Relaxed point defects in CsYCdSe3 (Cmcm)

Each is one defect in a periodic cell, named by the atoms that it adds and removes. Nearby atoms may have rearranged, and its site needn't be the most stable one. Unless it was free, the lattice is the bulk crystal's, which may come from another functional.

One Se vacancy (Cd10Cs10Se29Y10), relaxed in r2SCAN+rVV10:
59
Lattice="0 0 11.0927 -10.6179 -7.9104 0 0 -15.8207 11.0927" pbc="T T T"
Se -6.564 -8.803 2.773
Cd -9.117 -7.483 2.773
Cs -2.108 -3.867 2.773
Se -4.266 -6.004 5.038
Se 0 -6.009 5.048
Y -6.432 -7.885 5.506
Y -2.147 -7.915 5.544
Se -8.568 -9.8 6.024
Se -4.291 -9.808 6.032
Se -2.05 -1.89 6.024
Cd -6.324 -16.489 8.32
Se -8.473 -14.89 8.32
Se -4.205 -14.871 8.32
Cs -6.376 -11.98 8.32
Cs -2.147 -11.933 8.32
Cd -8.507 -8.592 8.32
Cd -4.294 -8.578 8.32
Cd 0 -8.574 8.32
Se -6.413 -6.96 8.32
Se -2.145 -6.98 8.32
Cs -4.242 -4.069 8.32
Cs 0 -4.095 8.32
Se -6.327 -17.719 10.607
Se -8.568 -9.8 10.615
Se -4.291 -9.808 10.607
Se 0 -9.813 10.6
Se -2.05 -1.89 10.615
Y -8.471 -15.826 11.096
Y -4.186 -15.796 11.134
Y -6.432 -7.885 11.134
Y -2.147 -7.915 11.096
Se -6.352 -13.915 11.601
Se -4.266 -6.004 11.601
Se 0 -6.009 11.591
Se -8.526 -21.835 11.679
Se -2.092 -13.924 11.679
Cs -6.369 -19.678 13.866
Se -8.46 -16.755 13.866
Se -4.054 -16.713 13.866
Cd -1.501 -15.393 13.866
Cd -6.275 -15.192 13.866
Cs -8.51 -11.777 13.866
Cs -4.249 -11.768 13.866
Cs 0 -11.726 13.866
Se -2.158 -8.845 13.866
Cd -4.343 -7.282 13.866
Cd 0 -7.261 13.866
Se -8.526 -21.835 16.053
Se -6.352 -13.915 16.131
Se -2.092 -13.924 16.053
Y -8.471 -15.826 16.636
Y -4.186 -15.796 16.598
Y 0 -15.693 16.772
Se -6.327 -17.719 17.125
Se 0 -9.813 17.131
Cs -8.471 -19.843 19.412
Cd -2.111 -16.503 19.412
Se 0 -14.786 19.412
Y 0 -15.693 22.052
